Relaxed structures from a DFT study of NH adsorbed on Sc/Si-terminated ScSi(010) (axes c < a < b)

They can include metastable forms and reference structures, such as a clean host or a free molecule. Learned potentials proposed many of the starting structures, and made any amorphous part.

A slab (HNSc32Si32), relaxed in rev-vdW-DF2 with the first 32 atoms held:
66
Lattice="10.8048 0 0 -0.896 10.7675 0 0 0 22.5" pbc="T T F"
Sc 0.619 0.673 6
Sc 6.022 0.673 6
Sc 3.096 3.365 6
Sc 8.499 3.365 6
Sc 0.171 6.057 6
Sc 5.574 6.057 6
Sc 2.648 8.749 6
Sc 8.051 8.749 6
Si 3.321 0.673 6.562
Si 8.723 0.673 6.562
Si 0.395 3.365 6.562
Si 5.798 3.365 6.562
Si 2.873 6.057 6.562
Si 8.275 6.057 6.562
Si -0.053 8.749 6.562
Si 5.35 8.749 6.562
Si 4.559 2.019 8.182
Si 9.961 2.019 8.182
Si 1.634 4.711 8.182
Si 7.036 4.711 8.182
Si 4.111 7.403 8.182
Si 9.514 7.403 8.182
Si 1.186 10.095 8.182
Si 6.588 10.095 8.182
Sc 1.858 2.019 8.744
Sc 7.26 2.019 8.744
Sc 4.335 4.711 8.744
Sc 9.738 4.711 8.744
Sc 1.41 7.403 8.744
Sc 6.812 7.403 8.744
Sc 3.887 10.095 8.744
Sc 9.289 10.095 8.744
Sc 4.558 1.998 10.937
Sc 9.956 2.024 10.932
Sc 1.645 4.738 10.95
Sc 7.054 4.694 10.92
Sc 4.126 7.389 10.933
Sc 9.534 7.407 10.937
Sc 1.144 10.133 10.906
Sc 6.562 10.082 10.949
Si 7.256 2.005 11.495
Si 1.852 2.052 11.483
Si 4.345 4.69 11.476
Si 9.754 4.719 11.496
Si 6.835 7.397 11.477
Si 9.257 10.1 11.484
Si 1.45 7.439 11.57
Si 3.855 10.053 11.569
Si 0.593 0.698 13.124
Si 5.635 6.002 13.058
Si 6.013 0.65 13.168
Si 3.102 3.385 13.162
Si 8.507 3.359 13.158
Si 0.196 6.069 13.171
Si 8.031 8.743 13.162
Si 2.577 8.816 13.28
Sc 3.273 0.72 13.574
Sc 8.706 0.661 13.579
Sc 5.805 3.346 13.562
Sc 0.408 3.384 13.578
Sc 2.975 6.129 13.643
Sc 8.297 6.054 13.562
Sc 5.285 8.644 13.642
Sc -0.102 8.794 13.574
N 3.498 7.966 14.651
H 3.126 8.307 15.548

A slab (HNSc32Si32), relaxed in rev-vdW-DF2 with the first 32 atoms held:
66
Lattice="10.8048 0 0 -0.896 10.7675 0 0 0 22.5" pbc="T T F"
Sc 0.619 0.673 6
Sc 6.022 0.673 6
Sc 3.096 3.365 6
Sc 8.499 3.365 6
Sc 0.171 6.057 6
Sc 5.574 6.057 6
Sc 2.648 8.749 6
Sc 8.051 8.749 6
Si 3.321 0.673 6.562
Si 8.723 0.673 6.562
Si 0.395 3.365 6.562
Si 5.798 3.365 6.562
Si 2.873 6.057 6.562
Si 8.275 6.057 6.562
Si -0.053 8.749 6.562
Si 5.35 8.749 6.562
Si 4.559 2.019 8.182
Si 9.961 2.019 8.182
Si 1.634 4.711 8.182
Si 7.036 4.711 8.182
Si 4.111 7.403 8.182
Si 9.514 7.403 8.182
Si 1.186 10.095 8.182
Si 6.588 10.095 8.182
Sc 1.858 2.019 8.744
Sc 7.26 2.019 8.744
Sc 4.335 4.711 8.744
Sc 9.738 4.711 8.744
Sc 1.41 7.403 8.744
Sc 6.812 7.403 8.744
Sc 3.887 10.095 8.744
Sc 9.289 10.095 8.744
Sc 4.57 1.982 10.94
Sc 9.967 2.053 10.928
Sc 1.596 4.718 10.94
Sc 7.016 4.683 10.921
Sc 4.085 7.38 10.922
Sc 1.22 10.103 10.928
Sc 9.489 7.432 10.984
Sc 6.62 10.073 10.984
Si 4.303 4.676 11.441
Si 9.328 10.136 11.442
Si 1.864 2.026 11.487
Si 7.265 2.002 11.508
Si 9.704 4.739 11.529
Si 1.393 7.406 11.508
Si 6.808 7.398 11.504
Si 3.918 10.064 11.529
Si 5.493 5.969 13.046
Si 0.636 0.692 13.127
Si 3.091 3.359 13.144
Si 6.042 0.635 13.198
Si 8.485 3.383 13.171
Si 0.132 6.074 13.198
Si 2.667 8.737 13.171
Si 8.112 8.815 13.238
Sc 3.329 0.676 13.575
Sc 8.756 0.695 13.568
Sc 5.786 3.344 13.566
Sc 0.397 3.373 13.575
Sc 2.852 6.043 13.566
Sc -0.034 8.783 13.568
Sc 8.152 6.136 13.675
Sc 5.439 8.633 13.675
N 7.244 7.872 14.647
H 7.603 8.262 15.529

A slab (HNSc32Si32), relaxed in rev-vdW-DF2 with the first 32 atoms held:
66
Lattice="10.8048 0 0 -0.896 10.7675 0 0 0 22.5" pbc="T T F"
Sc 0.619 0.673 6
Sc 6.022 0.673 6
Sc 3.096 3.365 6
Sc 8.499 3.365 6
Sc 0.171 6.057 6
Sc 5.574 6.057 6
Sc 2.648 8.749 6
Sc 8.051 8.749 6
Si 3.321 0.673 6.562
Si 8.723 0.673 6.562
Si 0.395 3.365 6.562
Si 5.798 3.365 6.562
Si 2.873 6.057 6.562
Si 8.275 6.057 6.562
Si -0.053 8.749 6.562
Si 5.35 8.749 6.562
Si 4.559 2.019 8.182
Si 9.961 2.019 8.182
Si 1.634 4.711 8.182
Si 7.036 4.711 8.182
Si 4.111 7.403 8.182
Si 9.514 7.403 8.182
Si 1.186 10.095 8.182
Si 6.588 10.095 8.182
Sc 1.858 2.019 8.744
Sc 7.26 2.019 8.744
Sc 4.335 4.711 8.744
Sc 9.738 4.711 8.744
Sc 1.41 7.403 8.744
Sc 6.812 7.403 8.744
Sc 3.887 10.095 8.744
Sc 9.289 10.095 8.744
Sc 9.944 2.035 10.913
Sc 1.635 4.708 10.936
Sc 7.036 4.711 10.937
Sc 4.131 7.385 10.917
Sc 6.591 10.094 10.936
Sc 4.543 2.003 10.962
Sc 9.528 7.42 10.962
Sc 1.185 10.095 10.953
Si 1.85 2.023 11.499
Si 7.238 2.017 11.503
Si 4.334 4.688 11.507
Si 9.738 4.733 11.502
Si 1.415 7.393 11.491
Si 6.835 7.406 11.507
Si 3.898 10.091 11.491
Si 9.285 10.102 11.499
Si 2.726 8.677 13.033
Si 0.544 0.743 13.06
Si 5.984 0.66 13.17
Si 3.09 3.315 13.177
Si 8.483 3.38 13.153
Si 5.589 6.043 13.16
Si 0.181 6.096 13.17
Si 8.1 8.759 13.177
Sc 8.699 0.694 13.57
Sc 0.372 3.387 13.57
Sc 5.788 3.352 13.598
Sc 2.891 6.028 13.575
Sc 8.287 6.067 13.598
Sc 5.38 8.732 13.575
Sc 3.148 0.468 13.882
Sc 0.137 8.938 13.882
N 1.121 10.155 15.205
H 0.56 10.674 15.899
